Relaxed structures: PtAl with Pd on 1 of 12 Pt sites and Ga on 6 of 12 Al sites

The cell and atoms relaxed within their starting symmetry. The learned potential PET-MAD chose the sites of any additives.

The crystal (Al6Ga6PdPt11), relaxed in r2SCAN:
{"group": "P3", "cell": {"a": 6.921, "c": 8.486}, "sites": [["Al", "1a", 0, 0, 0.8445], ["Al", "1b", "1/3", "2/3", 0.5084], ["Al", "1c", "2/3", "1/3", 0.1778], ["Al", "3d", 0.4372, 0.0637, 0.7199], ["Ga", "3d", 0.1026, 0.3937, 0.0496], ["Ga", "3d", 0.2765, 0.0438, 0.3873], ["Pd", "1a", 0, 0, 0.1506], ["Pt", "1b", "1/3", "2/3", 0.8127], ["Pt", "1c", "2/3", "1/3", 0.4911], ["Pt", "3d", 0.0394, 0.7688, 0.6185], ["Pt", "3d", 0.0667, 0.6372, 0.2816], ["Pt", "3d", 0.3981, 0.2954, 0.9481]]}
